Relaxed surfaces of Ta2N3 (Pnma)

Miller indices refer to the conventional cell with roughly a = 8.2 Å, b = 3.0 Å, c = 8.1 Å. A slab's termination, or an adsorbate's site, needn't be the most stable one. Unless it was free, the lattice is the bulk crystal's, which may come from another functional.

A (100) slab with H added as an adsorbate (1 H, 72 N and 48 Ta atoms), relaxed in r2SCAN with the first 60 atoms held:
121
Lattice="2.9811 8.1478 0 -8.9432 0 0 0 0 30.7844" pbc="T T F"
N -8.198 1.04 5.718
N -5.217 1.04 5.718
N -2.236 1.04 5.718
Ta -6.707 0.165 6.494
Ta -3.726 0.165 6.494
Ta -0.745 0.165 6.494
N -5.217 6.684 6.982
N -2.236 6.684 6.982
N 0.745 6.684 6.982
N -6.707 3.712 7.071
N -3.726 3.712 7.071
N -0.745 3.712 7.071
Ta -6.707 5.536 7.868
Ta -3.726 5.536 7.868
Ta -0.745 5.536 7.868
Ta -5.217 2.768 8.099
Ta -2.236 2.768 8.099
Ta 0.745 2.768 8.099
N -6.707 1.063 8.259
N -3.726 1.063 8.259
N -0.745 1.063 8.259
N -5.217 4.612 9.07
N -2.236 4.612 9.07
N 0.745 4.612 9.07
N -3.726 6.812 9.593
N -0.745 6.812 9.593
N 2.236 6.812 9.593
Ta -8.198 0.137 9.679
Ta -5.217 0.137 9.679
Ta -2.236 0.137 9.679
N -5.217 2.406 10.231
N -2.236 2.406 10.231
N 0.745 2.406 10.231
Ta -6.707 3.92 10.514
Ta -3.726 3.92 10.514
Ta -0.745 3.92 10.514
N -6.707 0.46 11.167
N -3.726 0.46 11.167
N -0.745 0.46 11.167
N -5.217 5.127 11.655
N -2.236 5.127 11.655
N 0.745 5.127 11.655
Ta -3.726 6.632 11.875
Ta -0.745 6.632 11.875
Ta 2.236 6.632 11.875
Ta -8.198 1.556 12.319
Ta -5.217 1.556 12.319
Ta -2.236 1.556 12.319
N -6.707 3.076 12.5
N -3.726 3.076 12.5
N -0.745 3.076 12.5
N -5.217 7.783 13.093
N -2.236 7.783 13.093
N 0.745 7.783 13.093
Ta -5.217 4.157 13.685
Ta -2.236 4.157 13.685
Ta 0.745 4.157 13.685
N -6.707 5.726 13.852
N -3.726 5.726 13.852
N -0.745 5.726 13.852
N -8.198 1.66 14.431
N -5.219 1.661 14.429
N -2.235 1.661 14.43
Ta -6.709 0.093 14.607
Ta -3.727 0.093 14.605
Ta -0.744 0.095 14.607
N -6.706 3.717 15.189
N -3.727 3.717 15.189
N -0.747 3.716 15.189
N -5.218 7.156 15.791
N -2.239 7.159 15.786
N 0.746 7.16 15.785
Ta -6.713 5.642 15.956
Ta -3.724 5.641 15.961
Ta -0.745 5.643 15.962
Ta -5.22 2.567 16.414
Ta -2.234 2.568 16.414
Ta 0.744 2.557 16.402
N -6.711 1.054 16.643
N -3.727 1.057 16.633
N -0.744 1.053 16.643
N -5.217 4.545 17.104
N -2.237 4.549 17.106
N 0.743 4.542 17.105
Ta -5.217 7.974 17.825
Ta -2.242 8.004 17.798
Ta 0.747 8 17.793
N -0.748 6.493 18.041
N -3.727 6.484 18.054
N 2.233 6.481 18.054
Ta -6.702 4.235 18.579
Ta -3.728 4.21 18.594
Ta -0.756 4.234 18.593
N -5.22 2.742 18.672
N -2.235 2.744 18.665
N 0.742 2.74 18.663
N -6.714 0.541 19.25
N -0.74 0.536 19.245
N -3.731 0.56 19.228
N -5.217 5.133 19.964
N -2.214 5.151 19.991
N 0.715 5.158 19.994
Ta -3.708 6.809 20.192
Ta 2.213 6.808 20.191
Ta -0.749 6.868 20.178
Ta -8.201 1.6 20.347
Ta -5.221 1.457 20.448
Ta -2.237 1.452 20.434
N -6.725 2.682 21.324
N -3.726 2.67 21.33
N -0.741 2.677 21.264
N -5.22 7.845 21.288
N -2.229 7.835 21.26
N 0.735 7.832 21.257
Ta -5.216 4.311 21.727
Ta -2.248 4.281 21.757
Ta 0.745 4.306 21.771
H -5.221 7.733 22.298
N -6.701 5.32 22.382
N -3.732 5.316 22.375
N -0.759 5.119 22.588

A (100) slab with H added as an adsorbate (1 H, 72 N and 48 Ta atoms), relaxed in r2SCAN with the first 60 atoms held:
121
Lattice="2.9811 8.1478 0 -8.9432 0 0 0 0 30.7844" pbc="T T F"
N -8.198 1.04 5.718
N -5.217 1.04 5.718
N -2.236 1.04 5.718
Ta -6.707 0.165 6.494
Ta -3.726 0.165 6.494
Ta -0.745 0.165 6.494
N -5.217 6.684 6.982
N -2.236 6.684 6.982
N 0.745 6.684 6.982
N -6.707 3.712 7.071
N -3.726 3.712 7.071
N -0.745 3.712 7.071
Ta -6.707 5.536 7.868
Ta -3.726 5.536 7.868
Ta -0.745 5.536 7.868
Ta -5.217 2.768 8.099
Ta -2.236 2.768 8.099
Ta 0.745 2.768 8.099
N -6.707 1.063 8.259
N -3.726 1.063 8.259
N -0.745 1.063 8.259
N -5.217 4.612 9.07
N -2.236 4.612 9.07
N 0.745 4.612 9.07
N -3.726 6.812 9.593
N -0.745 6.812 9.593
N 2.236 6.812 9.593
Ta -8.198 0.137 9.679
Ta -5.217 0.137 9.679
Ta -2.236 0.137 9.679
N -5.217 2.406 10.231
N -2.236 2.406 10.231
N 0.745 2.406 10.231
Ta -6.707 3.92 10.514
Ta -3.726 3.92 10.514
Ta -0.745 3.92 10.514
N -6.707 0.46 11.167
N -3.726 0.46 11.167
N -0.745 0.46 11.167
N -5.217 5.127 11.655
N -2.236 5.127 11.655
N 0.745 5.127 11.655
Ta -3.726 6.632 11.875
Ta -0.745 6.632 11.875
Ta 2.236 6.632 11.875
Ta -8.198 1.556 12.319
Ta -5.217 1.556 12.319
Ta -2.236 1.556 12.319
N -6.707 3.076 12.5
N -3.726 3.076 12.5
N -0.745 3.076 12.5
N -5.217 7.783 13.093
N -2.236 7.783 13.093
N 0.745 7.783 13.093
Ta -5.217 4.157 13.685
Ta -2.236 4.157 13.685
Ta 0.745 4.157 13.685
N -6.707 5.726 13.852
N -3.726 5.726 13.852
N -0.745 5.726 13.852
N -8.197 1.657 14.43
N -5.217 1.657 14.432
N -2.237 1.657 14.432
Ta -6.708 0.089 14.6
Ta -3.726 0.091 14.6
Ta -0.745 0.088 14.601
N -6.708 3.713 15.191
N -3.727 3.713 15.192
N -0.745 3.713 15.192
N -5.215 7.152 15.781
N -2.235 7.154 15.785
N 0.743 7.153 15.783
Ta -6.707 5.635 15.965
Ta -3.725 5.634 15.963
Ta -0.746 5.635 15.963
Ta -5.218 2.563 16.416
Ta -2.235 2.563 16.412
Ta 0.745 2.565 16.414
N -6.708 1.056 16.631
N -3.727 1.056 16.634
N -0.744 1.055 16.625
N -5.217 4.54 17.116
N -2.234 4.536 17.113
N 0.743 4.542 17.116
Ta -5.216 7.991 17.771
Ta -2.234 7.99 17.774
Ta 0.742 7.997 17.775
N 2.235 6.476 18.036
N -3.724 6.472 18.056
N -0.747 6.477 18.06
Ta -6.707 4.212 18.608
Ta -3.727 4.225 18.596
Ta -0.745 4.224 18.596
N -5.211 2.75 18.694
N -2.239 2.753 18.706
N 0.742 2.752 18.693
N -6.706 0.531 19.207
N -3.722 0.535 19.217
N -0.752 0.555 19.196
N -2.235 5.14 20.032
N -5.248 5.142 20.058
N 0.777 5.143 20.06
Ta 2.237 6.871 20.141
Ta -3.74 6.842 20.19
Ta -0.733 6.849 20.197
Ta -8.188 1.46 20.397
Ta -5.228 1.453 20.4
Ta -2.235 1.481 20.417
N -5.232 7.793 21.226
N -2.238 7.789 21.219
N 0.762 7.805 21.222
N -6.709 2.637 21.276
N -3.729 2.647 21.345
N -0.742 2.65 21.341
Ta -5.17 4.164 21.776
Ta 0.7 4.167 21.777
Ta -2.235 4.259 21.791
N -3.752 5.155 22.53
N -0.719 5.159 22.529
N -6.706 4.843 22.859
H -6.704 5.594 23.537

A (100) slab with OH added as an adsorbate (1 H, 72 N, 1 O and 48 Ta atoms), relaxed in r2SCAN with the first 60 atoms held:
122
Lattice="2.9811 8.1478 0 -8.9432 0 0 0 0 30.7844" pbc="T T F"
N -8.198 1.04 5.718
N -5.217 1.04 5.718
N -2.236 1.04 5.718
Ta -6.707 0.165 6.494
Ta -3.726 0.165 6.494
Ta -0.745 0.165 6.494
N -5.217 6.684 6.982
N -2.236 6.684 6.982
N 0.745 6.684 6.982
N -6.707 3.712 7.071
N -3.726 3.712 7.071
N -0.745 3.712 7.071
Ta -6.707 5.536 7.868
Ta -3.726 5.536 7.868
Ta -0.745 5.536 7.868
Ta -5.217 2.768 8.099
Ta -2.236 2.768 8.099
Ta 0.745 2.768 8.099
N -6.707 1.063 8.259
N -3.726 1.063 8.259
N -0.745 1.063 8.259
N -5.217 4.612 9.07
N -2.236 4.612 9.07
N 0.745 4.612 9.07
N -3.726 6.812 9.593
N -0.745 6.812 9.593
N 2.236 6.812 9.593
Ta -8.198 0.137 9.679
Ta -5.217 0.137 9.679
Ta -2.236 0.137 9.679
N -5.217 2.406 10.231
N -2.236 2.406 10.231
N 0.745 2.406 10.231
Ta -6.707 3.92 10.514
Ta -3.726 3.92 10.514
Ta -0.745 3.92 10.514
N -6.707 0.46 11.167
N -3.726 0.46 11.167
N -0.745 0.46 11.167
N -5.217 5.127 11.655
N -2.236 5.127 11.655
N 0.745 5.127 11.655
Ta -3.726 6.632 11.875
Ta -0.745 6.632 11.875
Ta 2.236 6.632 11.875
Ta -8.198 1.556 12.319
Ta -5.217 1.556 12.319
Ta -2.236 1.556 12.319
N -6.707 3.076 12.5
N -3.726 3.076 12.5
N -0.745 3.076 12.5
N -5.217 7.783 13.093
N -2.236 7.783 13.093
N 0.745 7.783 13.093
Ta -5.217 4.157 13.685
Ta -2.236 4.157 13.685
Ta 0.745 4.157 13.685
N -6.707 5.726 13.852
N -3.726 5.726 13.852
N -0.745 5.726 13.852
N -8.2 1.636 14.433
N -5.208 1.64 14.429
N -2.243 1.638 14.431
Ta -6.707 0.074 14.603
Ta -3.731 0.069 14.597
Ta -0.741 0.075 14.595
N -6.701 3.681 15.193
N -3.728 3.7 15.194
N -0.75 3.682 15.191
N -5.23 7.144 15.796
N -2.224 7.14 15.792
N 0.746 7.149 15.798
Ta -6.715 5.608 15.953
Ta -3.728 5.63 15.96
Ta -0.736 5.605 15.956
Ta 0.743 2.548 16.386
Ta -5.195 2.572 16.402
Ta -2.253 2.578 16.402
N -6.704 1.064 16.62
N -3.727 1.051 16.626
N -0.749 1.062 16.627
N 0.751 4.517 17.12
N -5.235 4.559 17.123
N -2.222 4.559 17.122
Ta 0.748 8.006 17.739
Ta -5.216 7.992 17.802
Ta -2.239 7.985 17.788
N -3.728 6.487 18.034
N -0.697 6.479 18.111
N 2.188 6.486 18.122
N -5.214 2.744 18.614
N -2.228 2.735 18.611
N 0.735 2.717 18.604
Ta -3.728 4.237 18.613
Ta -6.741 4.251 18.674
Ta -0.71 4.252 18.669
N -3.726 0.529 19.197
N -0.737 0.542 19.21
N -6.71 0.583 19.185
N 0.746 5.076 20.004
N -5.158 5.177 19.984
N -2.293 5.173 19.98
Ta -3.726 6.901 20.141
Ta -2.235 1.498 20.33
Ta -0.824 6.836 20.297
Ta 2.321 6.846 20.305
Ta -8.195 1.55 20.396
Ta -5.22 1.511 20.369
N -3.72 2.705 21.149
N 0.745 7.805 21.132
N -0.785 2.74 21.194
N -6.674 2.753 21.187
N -5.2 7.921 21.257
N -2.249 7.888 21.253
Ta -5.224 4.307 21.744
Ta -2.224 4.298 21.738
Ta 0.747 4.316 22.06
N -6.671 5.467 22.236
N -0.779 5.459 22.235
N -3.722 5.05 22.628
O 0.754 3.266 23.65
H 0.773 2.367 23.983

A (100) slab with OH added as an adsorbate (1 H, 72 N, 1 O and 48 Ta atoms), relaxed in r2SCAN with the first 60 atoms held:
122
Lattice="2.9811 8.1478 0 -8.9432 0 0 0 0 30.7844" pbc="T T F"
N -8.198 1.04 5.718
N -5.217 1.04 5.718
N -2.236 1.04 5.718
Ta -6.707 0.165 6.494
Ta -3.726 0.165 6.494
Ta -0.745 0.165 6.494
N -5.217 6.684 6.982
N -2.236 6.684 6.982
N 0.745 6.684 6.982
N -6.707 3.712 7.071
N -3.726 3.712 7.071
N -0.745 3.712 7.071
Ta -6.707 5.536 7.868
Ta -3.726 5.536 7.868
Ta -0.745 5.536 7.868
Ta -5.217 2.768 8.099
Ta -2.236 2.768 8.099
Ta 0.745 2.768 8.099
N -6.707 1.063 8.259
N -3.726 1.063 8.259
N -0.745 1.063 8.259
N -5.217 4.612 9.07
N -2.236 4.612 9.07
N 0.745 4.612 9.07
N -3.726 6.812 9.593
N -0.745 6.812 9.593
N 2.236 6.812 9.593
Ta -8.198 0.137 9.679
Ta -5.217 0.137 9.679
Ta -2.236 0.137 9.679
N -5.217 2.406 10.231
N -2.236 2.406 10.231
N 0.745 2.406 10.231
Ta -6.707 3.92 10.514
Ta -3.726 3.92 10.514
Ta -0.745 3.92 10.514
N -6.707 0.46 11.167
N -3.726 0.46 11.167
N -0.745 0.46 11.167
N -5.217 5.127 11.655
N -2.236 5.127 11.655
N 0.745 5.127 11.655
Ta -3.726 6.632 11.875
Ta -0.745 6.632 11.875
Ta 2.236 6.632 11.875
Ta -8.198 1.556 12.319
Ta -5.217 1.556 12.319
Ta -2.236 1.556 12.319
N -6.707 3.076 12.5
N -3.726 3.076 12.5
N -0.745 3.076 12.5
N -5.217 7.783 13.093
N -2.236 7.783 13.093
N 0.745 7.783 13.093
Ta -5.217 4.157 13.685
Ta -2.236 4.157 13.685
Ta 0.745 4.157 13.685
N -6.707 5.726 13.852
N -3.726 5.726 13.852
N -0.745 5.726 13.852
N -8.201 1.634 14.431
N -5.211 1.638 14.428
N -2.239 1.638 14.432
Ta -6.709 0.07 14.598
Ta -3.73 0.072 14.593
Ta -0.739 0.07 14.591
N -6.701 3.679 15.197
N -3.73 3.696 15.201
N -0.749 3.682 15.194
N -5.227 7.136 15.794
N -2.231 7.136 15.784
N 0.751 7.147 15.793
Ta -6.718 5.603 15.963
Ta -3.726 5.621 15.963
Ta -0.735 5.607 15.957
Ta -5.209 2.571 16.401
Ta -2.244 2.573 16.395
Ta 0.741 2.559 16.392
N -6.707 1.067 16.615
N -3.725 1.058 16.614
N -0.746 1.06 16.62
N -5.243 4.547 17.141
N 0.757 4.529 17.136
N -2.226 4.554 17.13
Ta 0.76 8.004 17.725
Ta -5.219 7.974 17.79
Ta -2.238 7.982 17.768
N -3.729 6.466 18.044
N -0.709 6.484 18.077
N 2.195 6.47 18.134
N -5.169 2.73 18.58
N 0.701 2.721 18.57
N -2.237 2.768 18.635
Ta -6.723 4.231 18.722
Ta -3.74 4.272 18.658
Ta -0.728 4.258 18.668
N -6.703 0.58 19.152
N -3.714 0.556 19.165
N -0.746 0.556 19.191
N -5.146 5.141 20.035
N 0.655 5.122 20.038
N -2.25 5.202 20.076
Ta -3.728 6.908 20.141
Ta -0.818 6.914 20.213
Ta -8.197 1.531 20.33
Ta -2.224 1.516 20.338
Ta -5.214 1.552 20.326
Ta 2.341 6.843 20.317
N -6.704 2.858 20.876
N 0.72 7.826 21.115
N -3.719 2.698 21.202
N -0.744 2.726 21.194
N -5.175 7.934 21.249
N -2.227 7.909 21.223
Ta -2.259 4.261 21.817
Ta -5.307 4.31 21.944
Ta 0.777 4.303 21.919
N -6.711 5.634 22.08
N -3.755 5.053 22.702
N -0.754 5.07 22.686
O -6.747 3.377 23.305
H -6.756 3.775 24.186

A (100) slab with OH added as an adsorbate (1 H, 72 N, 1 O and 48 Ta atoms), relaxed in r2SCAN with the first 60 atoms held:
122
Lattice="2.9811 8.1478 0 -8.9432 0 0 0 0 30.7844" pbc="T T F"
N -8.198 1.04 5.718
N -5.217 1.04 5.718
N -2.236 1.04 5.718
Ta -6.707 0.165 6.494
Ta -3.726 0.165 6.494
Ta -0.745 0.165 6.494
N -5.217 6.684 6.982
N -2.236 6.684 6.982
N 0.745 6.684 6.982
N -6.707 3.712 7.071
N -3.726 3.712 7.071
N -0.745 3.712 7.071
Ta -6.707 5.536 7.868
Ta -3.726 5.536 7.868
Ta -0.745 5.536 7.868
Ta -5.217 2.768 8.099
Ta -2.236 2.768 8.099
Ta 0.745 2.768 8.099
N -6.707 1.063 8.259
N -3.726 1.063 8.259
N -0.745 1.063 8.259
N -5.217 4.612 9.07
N -2.236 4.612 9.07
N 0.745 4.612 9.07
N -3.726 6.812 9.593
N -0.745 6.812 9.593
N 2.236 6.812 9.593
Ta -8.198 0.137 9.679
Ta -5.217 0.137 9.679
Ta -2.236 0.137 9.679
N -5.217 2.406 10.231
N -2.236 2.406 10.231
N 0.745 2.406 10.231
Ta -6.707 3.92 10.514
Ta -3.726 3.92 10.514
Ta -0.745 3.92 10.514
N -6.707 0.46 11.167
N -3.726 0.46 11.167
N -0.745 0.46 11.167
N -5.217 5.127 11.655
N -2.236 5.127 11.655
N 0.745 5.127 11.655
Ta -3.726 6.632 11.875
Ta -0.745 6.632 11.875
Ta 2.236 6.632 11.875
Ta -8.198 1.556 12.319
Ta -5.217 1.556 12.319
Ta -2.236 1.556 12.319
N -6.707 3.076 12.5
N -3.726 3.076 12.5
N -0.745 3.076 12.5
N -5.217 7.783 13.093
N -2.236 7.783 13.093
N 0.745 7.783 13.093
Ta -5.217 4.157 13.685
Ta -2.236 4.157 13.685
Ta 0.745 4.157 13.685
N -6.707 5.726 13.852
N -3.726 5.726 13.852
N -0.745 5.726 13.852
N -8.191 1.658 14.439
N -5.224 1.655 14.427
N -2.234 1.655 14.43
Ta -6.711 0.09 14.611
Ta -3.726 0.083 14.6
Ta -0.742 0.095 14.61
N -6.704 3.71 15.187
N -3.731 3.71 15.187
N -0.744 3.698 15.188
N -5.217 7.15 15.826
N -2.25 7.174 15.784
N 0.76 7.175 15.783
Ta -3.72 5.636 15.948
Ta -0.746 5.633 15.947
Ta -6.713 5.634 15.956
Ta -5.237 2.587 16.405
Ta -2.22 2.579 16.406
Ta 0.755 2.564 16.427
N -3.728 1.068 16.61
N -6.706 1.037 16.656
N -0.741 1.044 16.653
N 0.745 4.539 17.115
N -5.215 4.588 17.11
N -2.239 4.556 17.104
Ta -2.189 8.025 17.78
Ta 0.696 8.017 17.772
N -0.743 6.535 17.902
Ta -5.216 8.001 17.857
N -3.673 6.506 18.131
N 2.183 6.499 18.122
Ta -6.722 4.198 18.568
Ta -3.713 4.226 18.562
Ta -0.738 4.289 18.611
N -2.206 2.734 18.655
N 0.725 2.683 18.686
N -5.217 2.751 18.689
N -3.729 0.595 19.184
N -6.671 0.49 19.287
N -0.78 0.474 19.279
N -2.301 5.049 19.962
N 0.812 5.04 19.965
N -5.213 5.16 20
Ta -2.278 1.481 20.321
Ta -3.747 6.803 20.293
Ta 2.257 6.789 20.281
Ta -8.208 1.5 20.449
Ta -5.168 1.483 20.362
N -6.714 2.667 21.337
N -3.723 2.67 21.335
N -0.744 2.673 21.309
N -5.222 7.799 21.29
N -2.233 7.83 21.387
N 0.729 7.803 21.373
Ta -2.263 4.23 21.669
Ta 0.777 4.249 21.687
Ta -5.214 4.271 21.746
N -6.712 5.289 22.381
N -3.713 5.286 22.373
Ta -0.742 7.213 22.415
N -0.747 5.244 22.559
O -0.734 8.07 24.118
H -2.967 0.238 24.627

A (100) slab (72 N and 48 Ta atoms), relaxed in r2SCAN with the first 60 atoms held:
120
Lattice="2.9811 8.1478 0 -8.9432 0 0 0 0 30.7844" pbc="T T F"
N -8.198 1.04 5.718
N -5.217 1.04 5.718
N -2.236 1.04 5.718
Ta -6.707 0.165 6.494
Ta -3.726 0.165 6.494
Ta -0.745 0.165 6.494
N -5.217 6.684 6.982
N -2.236 6.684 6.982
N 0.745 6.684 6.982
N -6.707 3.712 7.071
N -3.726 3.712 7.071
N -0.745 3.712 7.071
Ta -6.707 5.536 7.868
Ta -3.726 5.536 7.868
Ta -0.745 5.536 7.868
Ta -5.217 2.768 8.099
Ta -2.236 2.768 8.099
Ta 0.745 2.768 8.099
N -6.707 1.063 8.259
N -3.726 1.063 8.259
N -0.745 1.063 8.259
N -5.217 4.612 9.07
N -2.236 4.612 9.07
N 0.745 4.612 9.07
N -3.726 6.812 9.593
N -0.745 6.812 9.593
N 2.236 6.812 9.593
Ta -8.198 0.137 9.679
Ta -5.217 0.137 9.679
Ta -2.236 0.137 9.679
N -5.217 2.406 10.231
N -2.236 2.406 10.231
N 0.745 2.406 10.231
Ta -6.707 3.92 10.514
Ta -3.726 3.92 10.514
Ta -0.745 3.92 10.514
N -6.707 0.46 11.167
N -3.726 0.46 11.167
N -0.745 0.46 11.167
N -5.217 5.127 11.655
N -2.236 5.127 11.655
N 0.745 5.127 11.655
Ta -3.726 6.632 11.875
Ta -0.745 6.632 11.875
Ta 2.236 6.632 11.875
Ta -8.198 1.556 12.319
Ta -5.217 1.556 12.319
Ta -2.236 1.556 12.319
N -6.707 3.076 12.5
N -3.726 3.076 12.5
N -0.745 3.076 12.5
N -5.217 7.783 13.093
N -2.236 7.783 13.093
N 0.745 7.783 13.093
Ta -5.217 4.157 13.685
Ta -2.236 4.157 13.685
Ta 0.745 4.157 13.685
N -6.707 5.726 13.852
N -3.726 5.726 13.852
N -0.745 5.726 13.852
N -8.195 1.648 14.431
N -5.209 1.648 14.428
N -2.237 1.647 14.43
Ta -6.705 0.078 14.608
Ta -3.729 0.077 14.603
Ta -0.739 0.081 14.599
N -6.699 3.701 15.185
N -3.725 3.713 15.189
N -0.748 3.702 15.182
N -5.222 7.144 15.792
N -2.225 7.144 15.791
N 0.749 7.154 15.791
Ta -6.711 5.62 15.958
Ta -3.722 5.632 15.965
Ta -0.734 5.618 15.958
Ta -5.211 2.563 16.413
Ta -2.235 2.575 16.409
Ta 0.746 2.553 16.405
N -6.703 1.042 16.626
N -3.724 1.044 16.626
N -0.742 1.044 16.628
N -5.224 4.548 17.116
N -2.221 4.549 17.117
N 0.75 4.525 17.109
Ta 0.751 8.035 17.731
Ta -5.208 7.995 17.8
Ta -2.237 7.996 17.795
N -3.723 6.484 18.041
N -0.703 6.5 18.081
N 2.202 6.499 18.089
Ta -6.71 4.185 18.582
Ta -3.724 4.199 18.581
Ta -0.73 4.19 18.585
N -5.205 2.725 18.692
N -2.226 2.712 18.681
N 0.742 2.71 18.687
N -6.703 0.547 19.223
N -3.724 0.517 19.221
N -0.733 0.515 19.228
N -5.182 5.123 20.004
N -2.253 5.123 20.005
N 0.745 5.092 19.983
Ta -3.719 6.83 20.149
Ta -0.818 6.818 20.238
Ta 2.323 6.814 20.249
Ta -8.183 1.464 20.436
Ta -5.217 1.459 20.427
Ta -2.232 1.459 20.382
N 0.749 7.73 21.123
N -6.697 2.625 21.337
N -3.712 2.597 21.289
N -0.748 2.62 21.318
N -5.206 7.805 21.257
N -2.229 7.799 21.256
Ta -5.209 4.236 21.77
Ta -2.227 4.228 21.771
Ta 0.752 4.27 21.751
N -6.691 5.25 22.403
N -0.745 5.213 22.445
N -3.718 5.055 22.6

A (100) slab with H added as an adsorbate (1 H, 72 N and 48 Ta atoms), relaxed in r2SCAN with the first 60 atoms held:
121
Lattice="2.9811 8.1478 0 -8.9432 0 0 0 0 30.7844" pbc="T T F"
N -8.198 1.04 5.718
N -5.217 1.04 5.718
N -2.236 1.04 5.718
Ta -6.707 0.165 6.494
Ta -3.726 0.165 6.494
Ta -0.745 0.165 6.494
N -5.217 6.684 6.982
N -2.236 6.684 6.982
N 0.745 6.684 6.982
N -6.707 3.712 7.071
N -3.726 3.712 7.071
N -0.745 3.712 7.071
Ta -6.707 5.536 7.868
Ta -3.726 5.536 7.868
Ta -0.745 5.536 7.868
Ta -5.217 2.768 8.099
Ta -2.236 2.768 8.099
Ta 0.745 2.768 8.099
N -6.707 1.063 8.259
N -3.726 1.063 8.259
N -0.745 1.063 8.259
N -5.217 4.612 9.07
N -2.236 4.612 9.07
N 0.745 4.612 9.07
N -3.726 6.812 9.593
N -0.745 6.812 9.593
N 2.236 6.812 9.593
Ta -8.198 0.137 9.679
Ta -5.217 0.137 9.679
Ta -2.236 0.137 9.679
N -5.217 2.406 10.231
N -2.236 2.406 10.231
N 0.745 2.406 10.231
Ta -6.707 3.92 10.514
Ta -3.726 3.92 10.514
Ta -0.745 3.92 10.514
N -6.707 0.46 11.167
N -3.726 0.46 11.167
N -0.745 0.46 11.167
N -5.217 5.127 11.655
N -2.236 5.127 11.655
N 0.745 5.127 11.655
Ta -3.726 6.632 11.875
Ta -0.745 6.632 11.875
Ta 2.236 6.632 11.875
Ta -8.198 1.556 12.319
Ta -5.217 1.556 12.319
Ta -2.236 1.556 12.319
N -6.707 3.076 12.5
N -3.726 3.076 12.5
N -0.745 3.076 12.5
N -5.217 7.783 13.093
N -2.236 7.783 13.093
N 0.745 7.783 13.093
Ta -5.217 4.157 13.685
Ta -2.236 4.157 13.685
Ta 0.745 4.157 13.685
N -6.707 5.726 13.852
N -3.726 5.726 13.852
N -0.745 5.726 13.852
N -8.199 1.653 14.43
N -5.214 1.653 14.431
N -2.241 1.652 14.433
Ta -6.708 0.085 14.607
Ta -3.732 0.086 14.6
Ta -0.742 0.083 14.598
N -6.703 3.704 15.188
N -3.728 3.715 15.192
N -0.75 3.707 15.185
N -5.221 7.146 15.785
N -2.231 7.148 15.792
N 0.74 7.156 15.786
Ta -6.716 5.624 15.959
Ta -3.727 5.635 15.963
Ta -0.742 5.625 15.957
Ta -5.214 2.561 16.418
Ta -2.234 2.58 16.415
Ta 0.738 2.557 16.409
N -6.708 1.049 16.632
N -3.731 1.05 16.635
N -0.746 1.048 16.622
N -5.231 4.544 17.117
N 0.744 4.532 17.112
N -2.229 4.55 17.116
Ta 0.736 8.039 17.723
Ta -5.213 7.987 17.789
Ta -2.243 7.982 17.803
N -3.731 6.467 18.047
N -0.714 6.49 18.085
N 2.205 6.491 18.053
Ta -6.716 4.193 18.597
Ta -3.733 4.22 18.58
Ta -0.738 4.211 18.582
N -5.207 2.741 18.699
N -2.241 2.736 18.703
N 0.727 2.731 18.697
N -6.712 0.534 19.21
N -3.725 0.518 19.222
N -0.76 0.535 19.196
N -2.254 5.13 20.018
N 0.784 5.113 20.041
N -5.246 5.133 20.053
Ta -3.741 6.831 20.166
Ta -0.813 6.835 20.242
Ta 2.293 6.863 20.17
Ta -8.18 1.463 20.402
Ta -5.246 1.457 20.405
Ta -2.243 1.487 20.391
N 0.758 7.755 21.142
N -5.25 7.792 21.249
N -6.714 2.641 21.29
N -3.729 2.635 21.346
N -2.239 7.797 21.256
N -0.757 2.649 21.354
Ta -5.176 4.154 21.775
Ta 0.696 4.166 21.757
Ta -2.241 4.255 21.784
N -0.728 5.218 22.45
N -3.757 5.142 22.537
N -6.714 4.867 22.837
H -6.708 5.625 23.511
